Relaxed structures from a DFT study of the intrinsic stacking fault on (111) in a random zinc-blende CdTe0.667Se0.333 alloy

They can include metastable forms and reference structures, such as a clean host or a free molecule. Learned potentials proposed many of the starting structures, and made any amorphous part.

The alloy (Cd72Se24Te48), relaxed in r2SCAN:
144
Lattice="13.6033 -7.8538 0 0 15.7077 0 -2.2672 1.309 22.2266" pbc="T T T"
Cd 2.388 6.696 0.393
Cd 6.778 6.661 0.386
Cd 8.949 10.4 0.352
Cd 4.581 10.464 0.386
Cd 6.825 -1.502 0.462
Cd 4.601 2.577 0.473
Cd 9.172 2.651 0.463
Cd 13.5 2.748 0.498
Cd 11.211 6.494 0.497
Cd 11.346 -1.305 0.627
Cd 0.024 2.629 0.585
Cd 2.278 14.356 0.637
Te 9.125 -5.235 3.188
Te 2.205 6.547 3.217
Te 6.813 6.517 3.226
Se 11.369 6.533 3.194
Te 4.503 10.524 3.222
Te 6.85 -1.316 3.285
Se 11.33 -1.311 3.303
Se -0.035 2.58 3.253
Te 4.484 2.564 3.297
Te 9.126 2.621 3.308
Te -0.019 10.565 3.325
Se 2.215 14.406 3.303
Cd -0.038 15.709 4.01
Cd 11.445 -3.87 4.092
Cd 2.123 3.87 4.13
Cd 9.191 7.799 4.072
Cd 4.442 -0.115 4.178
Cd -0.115 7.856 4.158
Cd 4.518 7.866 4.174
Cd 6.832 11.74 4.226
Cd 9.183 -0.034 4.303
Cd 6.785 3.874 4.286
Cd 11.325 4.087 4.301
Cd 2.278 11.915 4.292
Te -0.016 15.619 6.848
Te 11.336 -3.855 6.931
Te 9.099 7.777 6.897
Te 6.773 -3.865 7.034
Te 4.564 -0.031 7.005
Se 9.099 0.102 6.989
Se 6.867 3.846 6.966
Te 2.246 3.937 6.959
Se 11.317 3.89 6.975
Te 4.514 7.85 6.978
Te -0.069 7.894 6.991
Se 2.249 11.828 6.975
Cd 11.354 -6.532 7.848
Cd 4.677 5.134 7.795
Cd 9.085 5.107 7.803
Cd 2.227 9.3 7.834
Cd -0.047 12.949 7.813
Cd 9.068 -2.423 7.863
Cd 2.229 1.278 7.878
Cd 6.888 1.322 7.901
Cd 6.846 9.156 7.861
Cd 11.254 1.384 7.955
Cd 4.398 13.046 8.026
Cd 0.002 5.266 8.061
Se 6.865 1.233 10.601
Te 9.077 5.144 10.623
Te 4.547 5.159 10.618
Te 0.012 13.021 10.645
Te 11.383 -6.495 10.67
Se 4.527 -2.577 10.701
Te 9.074 -2.486 10.69
Te 2.284 1.292 10.7
Se 11.334 1.285 10.655
Se -0.028 5.257 10.729
Te 2.181 9.202 10.665
Te 6.762 9.207 10.678
Cd 9.08 2.448 11.502
Cd 4.711 2.491 11.528
Cd 2.215 6.496 11.489
Cd 9.068 -5.169 11.568
Cd 6.689 -1.258 11.609
Cd 11.439 -1.222 11.602
Cd 6.807 6.536 11.577
Cd 11.343 6.543 11.589
Cd 4.464 10.604 11.576
Cd 2.324 14.325 11.626
Cd 0.046 2.739 11.67
Cd -0.163 10.417 11.721
Se 6.791 -1.31 14.309
Se 11.373 -1.286 14.286
Te 9.14 2.522 14.321
Se 0.002 2.663 14.344
Te 2.187 6.547 14.319
Te 9.105 -5.142 14.387
Te 4.571 2.512 14.358
Te 6.808 6.544 14.393
Te 11.378 6.55 14.418
Se -0.066 10.465 14.411
Te 4.462 10.551 14.396
Te 2.261 14.38 14.455
Cd 9.077 -0.188 15.13
Cd 11.478 -3.807 15.178
Cd 2.224 3.864 15.198
Cd -0.122 7.923 15.229
Cd 6.782 -3.802 15.284
Cd 0.014 0.171 15.327
Cd 6.856 3.872 15.29
Cd 4.491 7.875 15.288
Cd 9.083 7.906 15.35
Cd 4.65 -0.125 15.402
Cd 11.391 3.88 15.387
Cd 2.092 11.715 15.415
Te 11.396 -3.955 18.009
Te 9.058 -0.014 17.959
Te 2.273 3.833 18.02
Se 0.039 15.677 18.009
Te 6.747 -3.893 18.118
Se 4.491 -0.098 18.077
Te 6.873 3.858 18.106
Se 11.366 3.973 18.067
Te 4.507 7.917 18.115
Te -0.012 7.952 18.057
Se 2.194 11.841 18.098
Te 9.138 7.832 18.173
Cd 2.262 1.142 18.914
Cd 4.549 5.217 18.941
Cd -0.031 13.131 18.858
Cd 11.527 -6.602 19.017
Cd 9.118 -2.621 19.012
Cd 6.681 1.159 18.95
Cd 11.273 1.452 18.952
Cd 0.037 5.275 18.989
Cd 4.39 13.105 19.021
Cd 9.188 5.162 19.104
Cd 6.836 9.162 19.136
Cd 2.244 9.343 19.062
Se 2.323 9.245 21.742
Se 4.505 13.016 21.71
Te -0.014 13.093 21.7
Te 9.048 -2.633 21.829
Te 2.284 1.217 21.755
Te 6.8 1.273 21.778
Te 11.31 1.388 21.783
Te 0.039 5.285 21.807
Te 4.588 5.281 21.761
Se 9.053 5.28 21.792
Se 6.783 9.145 21.814
Te 11.316 9.127 21.855

The alloy (Cd72Se24Te48), relaxed in r2SCAN:
144
Lattice="13.6033 -7.8538 0 0 15.7077 0 0 -2.618 22.2264" pbc="T T T"
Cd 11.211 6.507 0.341
Cd 4.578 2.586 0.431
Cd 9.171 2.621 0.411
Cd 6.781 6.695 0.373
Cd 8.962 10.4 0.39
Cd 6.808 -1.51 0.461
Cd 11.356 -1.328 0.524
Cd 2.4 6.711 0.469
Cd 4.594 10.439 0.542
Cd 2.262 -1.324 0.584
Cd 0.014 2.636 0.643
Cd 13.501 2.702 0.583
Te 9.088 -5.216 3.234
Se 2.226 -1.354 3.25
Te 4.46 2.577 3.25
Te 9.115 2.562 3.248
Te 11.391 6.548 3.179
Te 6.752 6.615 3.215
Se 4.492 10.479 3.232
Se 13.592 -5.239 3.315
Te 6.742 -1.381 3.284
Te 2.284 6.64 3.306
Se 0.048 10.496 3.255
Te 11.385 -1.309 3.353
Cd 2.272 11.786 4.024
Cd 0.105 0.052 4.095
Cd 6.794 3.933 4.113
Cd 11.458 3.893 4.115
Cd 6.692 -4.052 4.187
Cd 4.385 -0.095 4.157
Cd 2.153 3.933 4.155
Cd 9.091 7.84 4.181
Cd 11.428 -3.978 4.302
Cd 9.034 -0.073 4.312
Cd 0.013 8.012 4.273
Cd 4.548 8.015 4.306
Te 0.002 0.068 6.933
Te 6.785 3.926 6.934
Te 11.368 3.856 6.929
Te 2.269 11.689 6.858
Te 6.83 -3.962 7.009
Se 11.361 -3.834 6.99
Se 9.126 -0.085 6.985
Te 4.518 -0.001 6.979
Se 13.59 -0.041 6.957
Te 2.199 3.97 6.989
Se 4.519 7.908 6.983
Te 9.041 7.923 6.999
Cd 6.941 1.224 7.797
Cd 11.359 1.171 7.795
Cd 4.504 5.371 7.816
Cd 2.216 9.016 7.818
Cd 11.332 -6.359 7.863
Cd 4.505 -2.655 7.907
Cd 9.156 -2.612 7.909
Cd 13.517 -2.543 7.948
Cd 9.1 5.242 7.85
Cd 0.033 13.102 7.853
Cd 6.676 9.115 8.028
Cd 2.27 1.341 8.057
Se 9.132 -2.688 10.608
Se 13.598 -2.637 10.649
Te 6.813 1.239 10.619
Te 11.344 1.219 10.619
Te 2.276 9.095 10.648
Te 11.339 -6.415 10.689
Te 4.556 -2.635 10.722
Se 2.237 1.33 10.727
Te 4.448 5.276 10.651
Te 9.022 5.287 10.669
Se 6.798 9.203 10.702
Te 0.049 13.143 10.676
Cd 11.348 -1.474 11.508
Cd 6.982 -1.427 11.539
Cd 4.478 2.573 11.484
Cd 8.957 -5.181 11.609
Cd 9.076 2.617 11.57
Cd 0.101 2.709 11.592
Cd 11.33 6.61 11.567
Cd 6.724 6.677 11.577
Cd 4.592 10.392 11.626
Cd 0.004 10.472 11.59
Cd 2.313 -1.185 11.678
Cd 2.106 6.489 11.717
Se 9.063 -5.23 14.306
Te 11.412 -1.4 14.328
Se 0.038 2.646 14.275
Te 4.452 2.615 14.313
Te 6.839 -1.415 14.371
Se 2.273 -1.274 14.351
Te 9.072 2.621 14.388
Se 2.208 6.536 14.409
Te 6.723 6.622 14.397
Te 11.368 6.636 14.387
Te 0.039 10.476 14.419
Te 4.529 10.445 14.455
Cd 11.35 -4.111 15.136
Cd 4.488 -0.062 15.208
Cd 0.143 0.124 15.154
Cd 2.148 3.994 15.227
Cd 9.126 -0.049 15.291
Cd 6.751 3.945 15.285
Cd 9.043 7.985 15.27
Cd 2.282 11.938 15.334
Cd 6.916 -4.06 15.399
Cd 11.347 3.976 15.356
Cd 0.066 7.809 15.388
Cd 4.358 7.787 15.43
Te 11.333 -3.938 17.964
Te 4.532 -0.081 18.032
Te 0.069 -0.011 17.981
Se 2.309 11.724 18.017
Se 6.749 -4.043 18.074
Te 9.137 -0.062 18.107
Te 2.266 4.031 18.055
Te 6.756 3.996 18.112
Se 0.049 7.904 18.071
Se 4.457 7.92 18.117
Te 8.998 7.909 18.104
Te 11.404 3.899 18.178
Cd 4.528 -2.782 18.892
Cd 8.935 -2.772 18.918
Cd 13.555 -2.469 18.948
Cd 2.243 9.19 18.93
Cd 11.385 -6.56 18.988
Cd 6.814 1.3 18.951
Cd 2.295 1.365 19.01
Cd 0.202 13.051 18.97
Cd 11.468 1.216 19.104
Cd 9.092 5.253 19.09
Cd 4.505 5.431 19.089
Cd 6.646 9.17 19.069
Te 4.554 -2.703 21.728
Te 9.048 -2.682 21.742
Te 11.316 -6.596 21.804
Se 11.35 1.316 21.789
Te 2.278 1.388 21.831
Te 6.855 1.374 21.771
Se 9.035 5.243 21.764
Te 13.595 5.242 21.799
Te 0.001 5.309 21.778
Se 4.578 5.34 21.769
Te 2.267 9.133 21.787
Se 6.755 9.062 21.764

The alloy (Cd72Se24Te48), relaxed in r2SCAN:
144
Lattice="13.6033 -7.8538 0 0 15.7077 0 2.2672 1.309 22.2251" pbc="T T T"
Cd 9.182 2.641 0.421
Cd 11.198 6.486 0.368
Cd 6.769 6.685 0.357
Cd 8.933 10.407 0.366
Cd 4.587 10.473 0.442
Cd 13.631 -5.234 0.462
Cd 11.381 -1.325 0.487
Cd 13.497 2.729 0.505
Cd 6.809 -1.512 0.595
Cd 4.594 2.592 0.566
Cd 2.386 6.707 0.573
Cd 2.262 14.353 0.623
Se 4.51 2.567 3.238
Te 6.708 6.543 3.19
Te 11.331 6.483 3.213
Te 9.007 10.514 3.21
Te 13.699 -5.232 3.276
Se 6.756 -1.339 3.271
Te 11.396 -1.284 3.308
Te 9.034 2.577 3.258
Te 13.625 2.648 3.334
Se 2.275 6.574 3.261
Te 4.535 10.542 3.283
Se 2.332 14.392 3.286
Cd 4.547 0.004 4.039
Cd 8.961 -0.104 4.147
Cd 6.668 3.865 4.103
Cd 2.422 4.022 4.091
Cd 9.033 7.849 4.141
Cd 13.706 7.774 4.076
Cd 11.349 -3.961 4.177
Cd 4.419 7.86 4.183
Cd 13.739 -0.017 4.304
Cd 2.277 11.908 4.286
Cd 6.8 11.899 4.317
Cd 11.292 3.876 4.35
Te 4.535 -0.084 6.869
Te 6.786 3.938 6.939
Te 2.282 4.013 6.93
Te 13.625 7.77 6.903
Te 11.3 -3.864 7
Te 9.093 -0.025 6.983
Se 13.641 0.103 6.991
Se 11.397 3.847 7.01
Te 9.048 7.848 6.953
Te 4.469 7.895 7.007
Se 2.256 11.731 6.967
Se 6.781 11.828 6.99
Cd 13.596 -2.43 7.846
Cd 2.282 1.327 7.827
Cd 9.199 5.144 7.805
Cd 13.635 5.101 7.809
Cd 6.772 9.296 7.834
Cd 4.482 12.947 7.819
Cd 6.777 1.291 7.892
Cd 11.42 1.307 7.901
Cd 11.372 9.163 7.851
Cd 8.941 -2.653 8.016
Cd 2.186 9.235 7.971
Cd 4.551 5.263 8.069
Se 11.396 1.232 10.602
Te 13.614 5.146 10.63
Te 9.075 5.159 10.625
Te 4.543 13.022 10.649
Se 9.064 -2.577 10.693
Te 13.602 -2.488 10.676
Te 6.82 1.293 10.709
Te 2.311 1.362 10.656
Se 4.505 5.256 10.736
Se 2.261 9.14 10.666
Te 6.714 9.197 10.664
Te 11.293 9.209 10.669
Cd 13.607 2.45 11.507
Cd 9.246 2.492 11.536
Cd 6.746 6.494 11.499
Cd 13.601 -5.168 11.564
Cd 6.861 -1.388 11.62
Cd 11.223 -1.257 11.61
Cd 11.338 6.539 11.572
Cd 2.361 6.627 11.598
Cd 8.994 10.604 11.569
Cd 2.274 14.406 11.592
Cd 4.574 2.735 11.671
Cd 4.374 10.418 11.721
Se 11.327 -1.3 14.309
Te 13.672 2.531 14.325
Se 4.538 2.657 14.345
Te 6.723 6.537 14.326
Se 2.297 6.571 14.282
Te 13.644 -5.133 14.384
Te 9.104 2.511 14.366
Te 11.335 6.545 14.391
Se 4.478 10.466 14.409
Te 8.992 10.543 14.389
Te 2.316 14.412 14.42
Te 6.803 -1.339 14.451
Cd 13.611 -0.176 15.143
Cd 6.754 3.855 15.212
Cd 2.418 4.053 15.178
Cd 4.413 7.92 15.212
Cd 11.309 -3.798 15.259
Cd 4.566 0.166 15.331
Cd 11.386 3.875 15.298
Cd 9.02 7.872 15.301
Cd 13.613 7.91 15.333
Cd 9.181 -0.127 15.406
Cd 2.329 11.738 15.373
Cd 6.633 11.71 15.431
Se 4.601 -0.038 18.013
Te 13.588 0.002 17.972
Te 6.801 3.826 18.038
Te 2.353 3.916 18.008
Te 4.536 7.951 18.039
Te 11.253 -3.882 18.091
Se 9.01 -0.097 18.083
Te 11.389 3.853 18.113
Te 9.016 7.916 18.129
Se 2.311 11.823 18.053
Se 6.732 11.837 18.115
Te 13.661 7.83 18.153
Cd 2.232 9.301 18.939
Cd 4.507 13.128 18.872
Cd 13.638 -2.635 18.953
Cd 2.465 1.245 18.953
Cd 6.803 1.15 18.971
Cd 11.193 1.151 18.967
Cd 9.07 5.216 18.965
Cd 4.594 5.299 19.024
Cd 8.915 -2.589 19.051
Cd 13.726 5.146 19.061
Cd 11.355 9.175 19.097
Cd 6.758 9.348 19.105
Se 13.6 5.248 21.745
Se 9.027 13.04 21.745
Te 4.524 13.081 21.715
Te 13.561 -2.667 21.763
Te 6.834 1.235 21.822
Te 11.297 1.243 21.795
Te 4.606 5.331 21.847
Te 9.109 5.283 21.785
Te 2.3 9.235 21.771
Se 11.297 9.168 21.773
Se 6.818 9.256 21.788
Te 2.258 16.963 21.78

The alloy (Cd72Se24Te48), relaxed in r2SCAN:
144
Lattice="13.6033 -7.8538 0 0 15.7077 0 0 -2.618 22.2268" pbc="T T T"
Cd 9.209 5.325 0.343
Cd 6.803 9.168 0.344
Cd 8.908 -2.687 0.449
Cd 6.802 1.341 0.445
Cd 4.567 5.43 0.438
Cd 2.39 9.079 0.436
Cd 11.221 9.102 0.431
Cd 11.323 1.411 0.463
Cd 13.563 5.146 0.525
Cd 4.614 -2.709 0.556
Cd 2.272 1.291 0.571
Cd 13.536 -2.607 0.653
Se 4.488 -2.6 3.228
Se 2.252 1.276 3.241
Te 9.162 5.277 3.178
Te 6.751 9.204 3.187
Se 0.075 13.114 3.2
Te 11.405 -6.511 3.264
Se 13.592 -2.666 3.331
Te 9.045 -2.633 3.286
Te 6.76 1.271 3.27
Te 11.38 1.296 3.296
Te 4.467 5.252 3.267
Te 2.264 9.133 3.271
Cd 0.106 -0.069 4.093
Cd 4.401 -0.058 4.1
Cd 2.161 3.81 4.118
Cd 6.833 3.961 4.112
Cd 11.511 4.007 4.125
Cd 2.271 11.854 4.057
Cd 6.656 -3.853 4.188
Cd 9.062 7.924 4.176
Cd 11.399 -3.866 4.3
Cd 9.066 0.004 4.298
Cd 0.024 7.696 4.261
Cd 4.55 7.865 4.35
Te 13.602 -7.806 6.937
Se 13.597 -0.107 6.948
Te 4.525 0.003 6.936
Te 6.806 3.935 6.938
Te 11.376 3.882 6.938
Te 2.26 11.706 6.895
Te 6.817 -3.92 7.011
Se 11.355 -3.804 6.992
Se 9.145 -0.071 6.973
Te 2.203 3.935 6.962
Se 4.515 7.871 7.017
Te 9.021 7.949 6.995
Cd 11.331 -6.345 7.828
Cd 6.947 1.226 7.772
Cd 11.388 1.176 7.755
Cd 4.502 5.329 7.831
Cd 2.205 9.007 7.786
Cd 4.492 -2.628 7.93
Cd 9.15 -2.589 7.919
Cd 9.107 5.27 7.858
Cd 0.031 13.107 7.914
Cd 13.535 -2.585 7.976
Cd 2.275 1.316 8.049
Cd 6.657 9.143 8.011
Se 9.131 -2.683 10.614
Te 6.814 1.234 10.597
Te 11.357 1.218 10.588
Te 2.272 9.088 10.628
Te 11.336 -6.411 10.663
Te 4.553 -2.624 10.74
Se 2.239 1.321 10.721
Se 0.001 5.201 10.668
Te 4.445 5.26 10.66
Te 9.025 5.295 10.671
Se 6.791 9.214 10.688
Te 0.045 13.139 10.725
Cd 11.353 -1.468 11.498
Cd 6.984 -1.419 11.549
Cd 4.482 2.556 11.487
Cd 9.083 2.61 11.536
Cd 8.956 -5.182 11.6
Cd 0.099 2.689 11.597
Cd 11.324 6.627 11.578
Cd 6.719 6.685 11.558
Cd 4.58 10.391 11.615
Cd 0.007 10.454 11.603
Cd 2.312 -1.18 11.702
Cd 2.11 6.489 11.72
Se 9.056 -5.227 14.299
Te 11.411 -1.393 14.319
Se 0.032 2.637 14.279
Te 4.457 2.611 14.314
Te 6.837 -1.401 14.38
Se 2.269 -1.266 14.374
Te 9.078 2.62 14.356
Se 2.207 6.533 14.412
Te 6.724 6.626 14.379
Te 11.364 6.649 14.398
Te 4.525 10.447 14.445
Te 0.043 10.468 14.431
Cd 11.343 -4.106 15.123
Cd 4.486 -0.059 15.232
Cd 0.138 0.124 15.189
Cd 2.147 3.986 15.215
Cd 9.13 -0.038 15.292
Cd 6.764 3.948 15.263
Cd 11.344 3.978 15.335
Cd 9.034 7.991 15.274
Cd 2.285 11.94 15.336
Cd 6.909 -4.051 15.39
Cd 0.064 7.798 15.4
Cd 4.363 7.788 15.419
Te 11.312 -3.931 17.951
Te 0.053 -0.022 18.018
Te 2.265 4.001 18.043
Se 2.315 11.724 18.018
Se 6.738 -4.022 18.068
Te 4.522 -0.077 18.055
Te 9.14 -0.041 18.107
Te 6.78 3.996 18.09
Se 0.052 7.874 18.083
Se 4.471 7.909 18.102
Te 8.983 7.914 18.107
Te 11.393 3.891 18.157
Cd 4.522 -2.773 18.92
Cd 8.92 -2.746 18.908
Cd 13.558 -2.513 18.945
Cd 6.81 1.309 18.946
Cd 2.253 9.178 18.892
Cd 11.362 -6.546 18.985
Cd 2.28 1.352 19.046
Cd 4.511 5.405 19.039
Cd 0.185 13.017 18.965
Cd 11.485 1.221 19.102
Cd 9.105 5.262 19.093
Cd 6.639 9.199 19.06
Te 9.065 -2.644 21.726
Se 4.593 5.304 21.712
Te 2.291 9.131 21.736
Te 11.286 -6.551 21.797
Te 4.533 -2.686 21.759
Se 11.375 1.318 21.786
Te 6.84 1.393 21.762
Te -0.001 5.245 21.773
Te 13.589 5.192 21.791
Se 9.029 5.26 21.763
Se 6.744 9.115 21.752
Te 2.265 1.357 21.868

The alloy (Cd72Se24Te48), relaxed in r2SCAN:
144
Lattice="13.6033 -7.8538 0 0 15.7077 0 2.2672 1.309 22.2262" pbc="T T T"
Cd 8.88 -2.693 0.406
Cd 6.79 1.35 0.41
Cd 9.224 5.309 0.388
Cd 4.57 5.422 0.374
Cd 2.38 9.102 0.424
Cd 11.224 9.088 0.37
Cd 6.812 9.179 0.363
Cd 11.332 1.43 0.466
Cd 13.549 -2.586 0.642
Cd 2.276 1.291 0.574
Cd 13.567 5.12 0.606
Cd 4.608 12.977 0.626
Te 8.992 -2.631 3.238
Se 2.255 1.287 3.242
Te 6.734 1.295 3.23
Te 4.485 5.236 3.198
Te 9.185 5.236 3.233
Te 6.768 9.231 3.208
Te 11.407 9.174 3.193
Se 13.613 -2.616 3.32
Te 11.388 1.32 3.298
Se 13.673 5.207 3.291
Te 2.242 9.169 3.259
Se 4.479 13.068 3.307
Cd 13.706 7.775 4.036
Cd 11.385 -3.861 4.122
Cd 4.409 -0.065 4.079
Cd 2.181 3.841 4.099
Cd 6.814 3.961 4.144
Cd 9.079 7.908 4.15
Cd 9.051 0.021 4.191
Cd 4.528 7.847 4.229
Cd 2.272 11.828 4.219
Cd 13.627 -0.111 4.299
Cd 11.504 3.973 4.297
Cd 6.671 11.856 4.307
Te 4.504 -0.101 6.912
Te 2.237 3.972 6.943
Te 13.624 7.781 6.874
Se 2.253 11.707 6.917
Te 11.298 -3.834 6.954
Te 9.112 0.003 7.018
Se 13.618 0.087 6.99
Se 11.443 3.864 6.971
Te 6.825 3.952 6.972
Te 4.488 7.887 7.043
Te 9.051 7.864 6.964
Se 6.749 11.811 6.985
Cd 13.667 5.117 7.791
Cd 9.254 5.158 7.801
Cd 11.38 9.195 7.819
Cd 4.455 12.924 7.828
Cd 13.582 -2.434 7.874
Cd 2.26 1.308 7.886
Cd 6.762 1.29 7.881
Cd 11.438 1.34 7.919
Cd 2.175 9.221 7.942
Cd 6.78 9.298 7.878
Cd 8.922 -2.653 7.974
Cd 4.535 5.232 8.037
Se 11.402 1.249 10.616
Te 9.096 5.166 10.62
Te 13.629 5.15 10.612
Se 2.262 9.135 10.647
Te 11.3 9.226 10.642
Se 9.06 -2.572 10.66
Te 13.598 -2.486 10.696
Te 6.82 1.299 10.706
Te 2.305 1.356 10.704
Se 4.502 5.243 10.713
Te 6.723 9.198 10.697
Te 4.539 13.01 10.657
Cd 9.243 2.501 11.542
Cd 13.622 2.458 11.506
Cd 6.745 6.477 11.479
Cd 11.358 6.557 11.548
Cd 13.592 -5.164 11.585
Cd 6.861 -1.386 11.603
Cd 11.211 -1.251 11.599
Cd 2.371 6.626 11.59
Cd 9.009 10.621 11.565
Cd 2.278 14.393 11.616
Cd 4.58 2.737 11.685
Cd 4.366 10.408 11.729
Se 11.318 -1.303 14.299
Te 13.681 2.53 14.324
Te 6.72 6.529 14.31
Se 2.301 6.562 14.274
Te 13.628 -5.137 14.402
Te 6.798 -1.333 14.436
Te 9.102 2.521 14.374
Se 4.537 2.656 14.36
Te 11.346 6.554 14.366
Se 4.469 10.455 14.419
Te 8.997 10.557 14.383
Te 2.309 14.398 14.441
Cd 13.61 -0.186 15.116
Cd 6.751 3.86 15.232
Cd 2.407 4.045 15.181
Cd 4.415 7.907 15.218
Cd 11.304 -3.788 15.289
Cd 4.558 0.159 15.331
Cd 11.396 3.888 15.281
Cd 9.023 7.875 15.256
Cd 9.176 -0.124 15.396
Cd 13.611 7.906 15.352
Cd 2.33 11.728 15.406
Cd 6.626 11.716 15.41
Te 13.582 -0.006 17.944
Se 4.59 -0.053 18.013
Te 2.319 3.892 18.013
Te 4.536 7.928 18.045
Te 11.252 -3.866 18.122
Se 9.012 -0.09 18.072
Te 6.797 3.842 18.058
Te 11.42 3.889 18.098
Te 9.038 7.929 18.083
Se 2.321 11.809 18.088
Se 6.731 11.84 18.095
Te 13.66 7.826 18.172
Cd 6.793 1.147 18.936
Cd 11.197 1.187 18.91
Cd 9.09 5.24 18.926
Cd 2.222 9.27 18.931
Cd 4.521 13.115 18.897
Cd 8.897 -2.58 19.05
Cd 13.638 -2.616 18.988
Cd 2.463 1.227 18.98
Cd 4.546 5.271 19.025
Cd 6.777 9.342 19.047
Cd 13.755 5.156 19.109
Cd 11.358 9.183 19.101
Te 11.34 1.292 21.727
Te 9.128 5.328 21.74
Se 6.859 9.248 21.72
Se 8.982 13.039 21.742
Te 4.556 13.079 21.745
Te 13.555 -2.616 21.798
Te 6.797 1.212 21.776
Te 4.526 5.275 21.847
Se 13.654 5.256 21.795
Te 2.265 9.184 21.759
Se 11.282 9.166 21.771
Te 2.268 16.938 21.806

The alloy (Cd72Se24Te48), relaxed in r2SCAN:
144
Lattice="13.6033 -7.8538 0 0 15.7077 0 -2.2672 1.309 22.2262" pbc="T T T"
Cd 6.817 9.177 0.318
Cd 8.891 -2.668 0.44
Cd 9.214 5.301 0.409
Cd 4.589 5.411 0.431
Cd 2.388 9.113 0.409
Cd 11.228 9.082 0.371
Cd 6.803 1.355 0.475
Cd 11.308 1.431 0.464
Cd 2.277 1.285 0.587
Cd -0.056 5.248 0.567
Cd -0.041 12.974 0.611
Cd 4.593 12.998 0.575
Te 11.413 -6.536 3.194
Se 0.013 5.195 3.24
Te 2.245 9.195 3.24
Te 6.789 9.231 3.151
Te 9.025 -2.58 3.275
Se 2.256 1.265 3.256
Te 6.749 1.288 3.302
Te 11.353 1.322 3.293
Te 4.512 5.202 3.259
Te 9.163 5.222 3.26
Se 0.055 13.055 3.296
Se 4.445 13.105 3.254
Cd 11.406 -3.867 4.128
Cd 4.412 -0.065 4.127
Cd 2.159 3.824 4.087
Cd 0.012 7.701 4.149
Cd 9.082 7.909 4.133
Cd 0.098 15.618 4.06
Cd 6.643 -3.829 4.166
Cd 4.542 7.866 4.17
Cd 2.275 11.857 4.226
Cd 9.059 0.047 4.347
Cd 6.837 3.934 4.281
Cd 11.495 3.966 4.303
Te 2.261 3.924 6.927
Te 9.071 7.806 6.947
Se 2.246 11.813 6.928
Te 0.003 15.606 6.897
Te 6.731 -3.832 6.987
Te 11.327 -3.848 6.965
Te 4.557 -0.017 6.968
Se 9.079 0.121 7.028
Se 6.885 3.858 6.962
Se 11.353 3.858 6.977
Te -0.044 7.859 6.984
Te 4.528 7.856 6.979
Cd 4.683 5.136 7.777
Cd 9.119 5.106 7.773
Cd 2.234 9.296 7.822
Cd -0.025 12.929 7.827
Cd 11.36 -6.532 7.856
Cd 9.037 -2.421 7.852
Cd 2.242 1.284 7.902
Cd 6.864 1.339 7.912
Cd 6.823 9.208 7.882
Cd 11.277 1.355 7.953
Cd 4.366 13.064 8.006
Cd 0.023 5.24 8.066
Se 6.854 1.244 10.609
Te 9.089 5.143 10.601
Te 4.547 5.16 10.602
Te 11.384 -6.496 10.683
Se 4.516 -2.566 10.681
Te 9.06 -2.487 10.682
Te 2.291 1.301 10.719
Se 11.339 1.275 10.654
Se -0.024 5.248 10.732
Te 2.178 9.202 10.654
Te 6.756 9.229 10.691
Te 0.015 13.011 10.656
Cd 9.084 2.449 11.49
Cd 2.218 6.496 11.481
Cd 6.814 6.54 11.54
Cd 9.072 -5.163 11.58
Cd 6.679 -1.253 11.601
Cd 11.434 -1.235 11.592
Cd 4.712 2.507 11.553
Cd 11.345 6.538 11.593
Cd 4.448 10.62 11.57
Cd 2.321 14.328 11.626
Cd 0.045 2.736 11.689
Cd -0.162 10.408 11.73
Se 6.787 -1.305 14.3
Se 11.369 -1.294 14.278
Te 9.146 2.527 14.311
Te 2.19 6.538 14.31
Te 9.103 -5.137 14.4
Te 4.574 2.522 14.381
Se 0.004 2.659 14.363
Te 6.813 6.548 14.36
Te 11.384 6.545 14.423
Se -0.061 10.456 14.419
Te 4.455 10.552 14.387
Te 2.263 14.373 14.454
Cd 9.077 -0.184 15.12
Cd 11.48 -3.807 15.192
Cd 2.221 3.866 15.222
Cd -0.121 7.908 15.219
Cd 6.77 -3.795 15.276
Cd 0.021 0.163 15.334
Cd 6.87 3.887 15.286
Cd 4.496 7.871 15.265
Cd 9.082 7.902 15.337
Cd 4.646 -0.125 15.397
Cd 11.396 3.875 15.392
Cd 2.093 11.712 15.426
Te 9.042 -0.003 17.947
Te 11.388 -3.955 18.023
Te 2.265 3.847 18.048
Te -0.008 7.929 18.047
Se 0.057 15.661 18.015
Se 4.473 -0.091 18.072
Te 6.886 3.892 18.102
Se 11.382 3.958 18.075
Te 4.503 7.922 18.091
Se 2.198 11.835 18.109
Te 6.708 11.83 18.11
Te 9.132 7.825 18.159
Cd 2.261 1.158 18.935
Cd 6.654 1.19 18.907
Cd 11.284 1.424 18.936
Cd 4.554 5.234 18.939
Cd -0.02 13.116 18.879
Cd 11.531 -6.623 18.981
Cd 9.087 -2.62 18.973
Cd 0.021 5.272 19.03
Cd 9.221 5.162 19.114
Cd 6.832 9.173 19.095
Cd 2.237 9.33 19.051
Cd 4.367 13.129 19.057
Te 6.791 1.299 21.724
Se 2.324 9.227 21.724
Te 0.009 13.085 21.725
Se 4.461 13.054 21.749
Te 8.999 -2.626 21.784
Te 2.278 1.242 21.776
Te 11.327 1.343 21.762
Te 4.594 5.316 21.755
Se 9.114 5.262 21.801
Te 11.341 9.084 21.808
Se 6.759 9.152 21.765
Te 0.018 5.269 21.851
